Relaxed structures: Pnma SrH2(100) on I-4 Cu2ZnSnS4(001)

2 cells of SrH2(100) on 2 of Cu2ZnSnS4(001), with [001] along [110]; the film is strained by +4.7% and −0.4% in the plane and −1.2% along its normal. The learned potential PET-MAD placed the film on the substrate, for up to three pairs of terminations. DFT then relaxed up to 6 Å on each side of the interface, with the rest of the substrate held and the rest of the film rigid, and the same atoms of each slab alone.

The interface (20 Cu, 48 H, 40 S, 10 Sn, 24 Sr and 10 Zn atoms), relaxed in r2SCAN+rVV10:
152
Lattice="5.3958 5.3958 0 -5.3958 5.3958 0 0 0 60.48" pbc="T T F"
Sn -2.011 4.812 7.811
Cu -0.123 2.827 8.73
S 1.45 4.235 8.929
S 3.944 6.588 8.93
S -4.053 4.078 9.03
S -1.204 6.821 9.012
Zn 2.673 2.724 10.101
Cu 0.039 0.102 10.201
Zn 2.616 7.963 10.185
Cu -0.026 5.345 10.263
S 4.023 4.155 11.546
S -1.45 4.073 11.616
S 1.371 6.588 11.636
S -3.949 6.685 11.601
Sn 0.007 2.693 12.943
Sn -0.009 8.102 12.926
Cu -2.689 5.389 12.985
Cu 2.738 5.356 12.979
S -3.968 4.091 14.377
S 1.427 4.091 14.377
S -1.427 6.701 14.377
S 3.968 6.701 14.377
Zn 0 0 15.677
Cu -2.698 2.698 15.677
Cu 2.698 2.698 15.677
Zn 0 5.396 15.677
S 1.305 1.427 16.976
S -1.305 3.968 16.976
S 1.305 6.823 16.976
S -1.305 9.364 16.976
Cu 0 2.698 18.369
Sn -2.698 5.396 18.369
Sn 2.698 5.396 18.369
Cu 0 8.094 18.369
S -1.27 1.393 19.761
S 1.27 4.003 19.761
S -1.27 6.789 19.761
S 1.27 9.399 19.761
Cu 0 0 21.061
Zn -2.698 2.698 21.061
Zn 2.698 2.698 21.061
Cu 0 5.396 21.061
S -1.393 4.125 22.361
S 4.003 4.125 22.361
S -4.003 6.666 22.361
S 1.393 6.666 22.361
Sn 0 2.698 23.753
Cu -2.698 5.396 23.753
Cu 2.698 5.396 23.753
Sn 0 8.094 23.753
S -3.968 4.091 25.146
S 1.427 4.091 25.146
S -1.427 6.701 25.146
S 3.968 6.701 25.146
Zn 0 0 26.446
Cu -2.698 2.698 26.446
Cu 2.698 2.698 26.446
Zn 0 5.396 26.446
S 1.305 1.427 27.745
S -1.305 3.968 27.745
S 1.305 6.823 27.745
S -1.305 9.364 27.745
Cu 0.023 2.717 29.131
Sn 2.673 5.367 29.12
Cu -0.127 7.957 29.121
Sn -2.622 5.478 29.182
S 1.134 9.447 30.334
S -1.399 1.489 30.446
S 1.32 3.977 30.548
S -1.212 6.782 30.729
Cu 5.306 5.394 31.662
Zn 2.389 8.333 31.809
Cu 0.281 5.455 31.99
Zn 2.745 2.877 32.056
S -1.219 3.888 32.972
S -4.014 6.636 33.031
S 1.608 6.76 33.358
S -1.207 9.498 33.411
Sn -1.148 1.407 33.481
Cu -2.732 5.127 34.079
H -1.74 6.149 34.999
H -1.028 1.439 35.296
H 0.98 3.529 35.318
H -3.523 4.377 35.309
Sr 0.091 8.014 35.81
Sr 2.59 5.115 36.018
Sr -3.877 6.785 36.132
Sr -1.138 4.031 36.172
H 0.436 5.788 36.727
H -2.137 8.358 36.726
H 2.669 7.763 37.312
H -0.141 10.596 37.312
H 0.482 2.997 37.92
H -2.245 5.681 37.87
H -0.079 7.851 38.446
H 2.573 5.098 38.5
Sr 0.245 5.501 39.142
Sr -2.432 8.162 39.138
Sr -1.133 1.391 39.203
Sr -3.825 4.105 39.178
H -1.474 3.759 39.766
H -4.167 6.449 39.778
H 1.786 7.031 40.553
H -0.912 9.729 40.553
H 1.266 3.78 40.879
H -1.432 6.478 40.879
H -0.88 1.655 41.636
H -3.578 4.353 41.636
Sr -1.235 4.002 42.223
Sr -3.932 6.7 42.223
Sr 2.813 5.352 42.327
Sr 0.115 8.05 42.327
H 0.47 5.702 42.915
H -2.228 8.4 42.915
H 2.615 7.827 43.672
H -0.083 10.525 43.672
H 0.43 2.981 43.999
H -2.268 5.679 43.999
H 2.575 5.107 44.757
H -0.123 7.805 44.757
Sr 0.232 5.457 45.344
Sr -2.466 8.155 45.344
Sr -1.116 1.413 45.447
Sr -3.814 4.111 45.447
H -1.47 3.759 46.037
H -4.167 6.457 46.037
H 1.786 7.031 46.794
H -0.912 9.729 46.794
H 1.266 3.78 47.12
H -1.432 6.478 47.12
H -0.879 1.658 47.855
H -3.577 4.356 47.855
Sr -1.243 3.991 48.496
Sr -3.941 6.689 48.496
Sr 2.825 5.363 48.552
Sr 0.127 8.06 48.552
H 0.465 5.698 49.122
H -2.233 8.396 49.122
H 2.592 7.817 49.913
H -0.106 10.515 49.913
H 0.461 3 50.274
H -2.237 5.698 50.274
H 2.511 5.04 50.927
H -0.187 7.738 50.927
Sr 0.267 5.496 51.529
Sr -2.431 8.194 51.529
Sr -1.192 1.342 51.843
Sr -3.89 4.04 51.843
H -1.381 3.846 52.436
H -4.079 6.543 52.436
H 1.836 7.075 52.72
H -0.862 9.773 52.72

The strained slab of Pnma SrH2(100) alone (48 H and 24 Sr atoms), relaxed in r2SCAN+rVV10:
72
Lattice="5.3958 5.3958 0 -5.3958 5.3958 0 0 0 32" pbc="T T F"
H 1.173 3.789 7.129
H -1.525 6.488 7.129
H -1.002 1.614 7.412
H -3.7 4.313 7.412
Sr -1.196 4.12 8.007
Sr -3.894 6.817 8.009
Sr 2.742 5.359 8.321
Sr 0.044 8.057 8.321
H 0.488 5.803 8.894
H -2.209 8.502 8.896
H 2.531 7.846 9.547
H -0.163 10.547 9.546
H 0.425 3.044 9.916
H -2.272 5.741 9.915
H 2.548 5.165 10.713
H -0.15 7.863 10.713
Sr 0.188 5.501 11.292
Sr -2.509 8.199 11.293
Sr -1.147 1.471 11.35
Sr -3.844 4.168 11.35
H -1.505 3.81 11.96
H -4.202 6.508 11.96
H 1.743 7.073 12.714
H -0.955 9.771 12.714
H 1.223 3.822 13.041
H -1.475 6.52 13.041
H -0.923 1.697 13.797
H -3.621 4.395 13.797
Sr -1.277 4.044 14.385
Sr -3.975 6.742 14.385
Sr 2.77 5.394 14.489
Sr 0.072 8.092 14.489
H 0.427 5.744 15.076
H -2.271 8.442 15.076
H 2.572 7.869 15.834
H -0.126 10.567 15.834
H 0.387 3.023 16.161
H -2.311 5.721 16.161
H 2.532 5.149 16.918
H -0.165 7.847 16.918
Sr 0.189 5.499 17.506
Sr -2.509 8.197 17.506
Sr -1.159 1.455 17.609
Sr -3.857 4.153 17.609
H -1.512 3.801 18.199
H -4.21 6.499 18.199
H 1.743 7.073 18.955
H -0.955 9.771 18.955
H 1.223 3.822 19.282
H -1.475 6.52 19.282
H -0.922 1.7 20.017
H -3.619 4.398 20.017
Sr -1.286 4.033 20.658
Sr 2.782 5.404 20.714
Sr -3.983 6.731 20.658
Sr 0.084 8.102 20.714
H 0.422 5.74 21.283
H -2.276 8.438 21.283
H 2.55 7.859 22.074
H -0.148 10.557 22.074
H 0.418 3.042 22.436
H -2.28 5.74 22.436
H 2.469 5.082 23.088
H -0.229 7.78 23.088
Sr 0.224 5.538 23.691
Sr -2.474 8.236 23.691
Sr -1.235 1.384 24.004
Sr -3.933 4.082 24.004
H -1.424 3.887 24.597
H -4.122 6.585 24.597
H 1.793 7.117 24.881
H -0.905 9.815 24.881

The interface (20 Cu, 48 H, 40 S, 10 Sn, 24 Sr and 10 Zn atoms), relaxed in r2SCAN+rVV10:
152
Lattice="5.3958 5.3958 0 -5.3958 5.3958 0 0 0 57.6" pbc="T T F"
Cu 2.668 2.717 6.531
Zn 0.033 10.752 6.703
S -1.291 3.991 7.091
S 1.276 6.786 7.086
S 1.306 1.464 7.486
S -1.312 9.31 7.482
Cu -0.228 2.874 8.703
Sn -2.445 5.202 8.678
Sn 2.458 5.595 8.669
Cu 0.237 7.917 8.7
S -1.304 1.371 10.074
S 1.247 4.002 10.072
S -1.238 6.794 10.078
S 1.303 9.428 10.07
Zn -2.701 2.701 11.381
Zn 2.698 2.699 11.352
Cu 0.001 5.392 11.395
Cu 5.391 5.397 11.364
S -1.393 4.125 12.671
S 4.003 4.125 12.671
S -4.003 6.666 12.671
S 1.393 6.666 12.671
Sn 0 2.698 14.064
Cu -2.698 5.396 14.064
Cu 2.698 5.396 14.064
Sn 0 8.094 14.064
S -3.968 4.091 15.456
S 1.427 4.091 15.456
S -1.427 6.701 15.456
S 3.968 6.701 15.456
Zn 0 0 16.756
Cu -2.698 2.698 16.756
Cu 2.698 2.698 16.756
Zn 0 5.396 16.756
S 1.305 1.427 18.056
S -1.305 3.968 18.056
S 1.305 6.823 18.056
S -1.305 9.364 18.056
Cu 0 2.698 19.448
Sn -2.698 5.396 19.448
Sn 2.698 5.396 19.448
Cu 0 8.094 19.448
S -1.27 1.393 20.84
S 1.27 4.003 20.84
S -1.27 6.789 20.84
S 1.27 9.399 20.84
Cu 0 0 22.14
Zn -2.698 2.698 22.14
Zn 2.698 2.698 22.14
Cu 0 5.396 22.14
S -1.393 4.125 23.44
S 4.003 4.125 23.44
S -4.003 6.666 23.44
S 1.393 6.666 23.44
Sn 0 2.698 24.833
Cu -2.698 5.396 24.833
Cu 2.698 5.396 24.833
Sn 0 8.094 24.833
S -3.968 4.091 26.225
S 1.427 4.091 26.225
S -1.427 6.701 26.225
S 3.968 6.701 26.225
Zn 0.002 0.003 27.541
Cu -2.679 2.716 27.544
Zn -0.009 5.389 27.532
Cu -2.686 8.104 27.481
S 1.288 1.519 28.789
S 1.339 6.785 28.815
S -1.281 9.306 28.796
S -1.354 4.039 28.874
Cu 0.031 2.82 30.228
Sn 2.7 5.306 30.194
Cu -0.015 7.986 30.204
Sn -2.756 5.54 30.261
S -1.131 1.231 31.463
S 1.164 9.469 31.499
S 1.49 3.896 31.749
S -1.208 6.747 31.709
Cu -0.585 4.59 32.059
Zn -2.595 2.735 32.291
H -1.472 3.83 33.184
H -4.05 6.678 33.646
H 2.18 7.52 33.7
Sr -2.389 8.276 34.287
Sr -0.781 1.673 34.573
Sr -3.633 4.545 34.564
Sr 0.562 5.843 34.617
H -0.655 10.048 34.592
H 0.824 3.525 35.102
H -1.764 6.105 35.102
H 2.79 5.807 35.838
H 0.49 8.09 35.827
H -1.841 3.464 36.181
H -4.48 6.222 36.322
H -2.417 8.275 36.801
H 0.277 5.574 36.984
Sr 0.648 3.236 37.548
Sr -2.06 5.942 37.547
Sr -0.752 9.949 37.48
Sr 1.975 7.283 37.666
H -1.056 1.521 38.158
H -3.784 4.249 38.158
H 2.176 4.795 38.954
H -0.522 7.493 38.954
H -1.042 4.242 39.281
H -3.74 6.94 39.281
H 2.207 7.513 40.037
H -0.491 10.211 40.037
Sr -0.845 1.766 40.625
Sr -3.543 4.464 40.625
Sr 0.505 5.814 40.729
Sr -2.193 8.512 40.729
H 0.86 3.467 41.316
H -1.838 6.165 41.316
H 3.005 5.591 42.073
H 0.307 8.289 42.073
H -1.878 3.443 42.4
H -4.576 6.141 42.4
H 0.267 5.569 43.158
H -2.431 8.267 43.158
Sr 0.622 3.221 43.746
Sr -2.076 5.919 43.746
Sr 1.971 7.271 43.849
Sr -0.726 9.969 43.849
H -1.08 1.524 44.438
H -3.778 4.221 44.438
H 2.176 4.795 45.195
H -0.522 7.493 45.195
H -1.042 4.242 45.522
H -3.74 6.94 45.522
H 2.209 7.516 46.257
H -0.489 10.214 46.257
Sr -0.853 1.755 46.898
Sr -3.551 4.453 46.898
Sr 0.517 5.825 46.954
Sr -2.181 8.523 46.954
H 0.855 3.462 47.523
H -1.843 6.16 47.523
H 2.982 5.582 48.314
H 0.284 8.279 48.314
H -1.847 3.462 48.675
H -4.545 6.16 48.675
H 0.203 5.502 49.328
H -2.495 8.2 49.328
Sr 0.657 3.26 49.93
Sr -2.041 5.958 49.93
Sr 1.896 7.2 50.244
Sr -0.802 9.898 50.244
H -0.991 1.61 50.837
H -3.689 4.308 50.837
H 2.226 4.839 51.121
H -0.472 7.537 51.121
